Relaxed structures: P63/mmc Be(0001) on Fm-3m MgO(100)

12 cells of Be(0001) on 6 of MgO(100), with [11-20] along [01-3]; the film is strained by +2.9% and −3.9% in the plane and +0.1% along its normal. The learned potential PET-MAD placed the film on the substrate, for up to three pairs of terminations. DFT then relaxed up to 6 Å on each side of the interface, with the rest of the substrate held and the rest of the film rigid, and the same atoms of each slab alone.

The strained slab of P63/mmc Be(0001) alone (Be72), relaxed in r2SCAN+rVV10:
72
Lattice="2.9591 5.9181 0 -5.9181 5.9181 0 0 0 22.4" pbc="T T F"
Be -1.448 1.502 6.652
Be -2.681 3.474 6.652
Be -0.461 3.474 6.652
Be -3.914 5.447 6.652
Be -1.694 5.447 6.652
Be 0.525 5.447 6.652
Be -5.147 7.42 6.652
Be -2.927 7.42 6.652
Be -0.708 7.42 6.652
Be -4.16 9.393 6.651
Be -1.941 9.393 6.651
Be -3.174 11.365 6.652
Be -0.39 0.783 8.477
Be -1.623 2.756 8.477
Be 0.596 2.756 8.477
Be -2.856 4.729 8.477
Be -0.637 4.729 8.477
Be 1.583 4.729 8.477
Be -4.089 6.701 8.477
Be -1.87 6.701 8.477
Be 0.35 6.701 8.477
Be -3.103 8.674 8.477
Be -0.883 8.674 8.477
Be -2.116 10.647 8.477
Be -1.457 1.497 10.284
Be -2.69 3.469 10.284
Be -0.47 3.469 10.284
Be -3.922 5.442 10.284
Be -1.703 5.442 10.284
Be 0.516 5.442 10.284
Be -5.155 7.415 10.284
Be -2.936 7.415 10.284
Be -0.717 7.415 10.284
Be -4.169 9.387 10.284
Be -1.95 9.387 10.284
Be -3.183 11.36 10.284
Be -0.374 0.798 12.088
Be -1.607 2.771 12.088
Be 0.612 2.771 12.088
Be -2.84 4.744 12.088
Be -0.621 4.744 12.088
Be 1.598 4.744 12.088
Be -4.073 6.717 12.088
Be -1.854 6.717 12.088
Be 0.365 6.717 12.088
Be -3.087 8.689 12.088
Be -0.868 8.689 12.088
Be -2.1 10.662 12.088
Be -1.464 1.488 13.874
Be -2.697 3.461 13.874
Be -0.478 3.461 13.874
Be -3.93 5.433 13.874
Be -1.711 5.433 13.874
Be 0.508 5.433 13.874
Be -5.163 7.406 13.874
Be -2.944 7.406 13.874
Be -0.725 7.406 13.874
Be -4.177 9.379 13.874
Be -1.958 9.379 13.874
Be -3.191 11.351 13.874
Be -0.374 0.797 15.703
Be -1.607 2.77 15.703
Be 0.612 2.77 15.703
Be -2.84 4.743 15.703
Be -0.621 4.743 15.703
Be 1.599 4.743 15.703
Be -4.073 6.716 15.703
Be -1.853 6.716 15.703
Be 0.366 6.716 15.703
Be -3.086 8.688 15.703
Be -0.867 8.688 15.703
Be -2.1 10.661 15.703
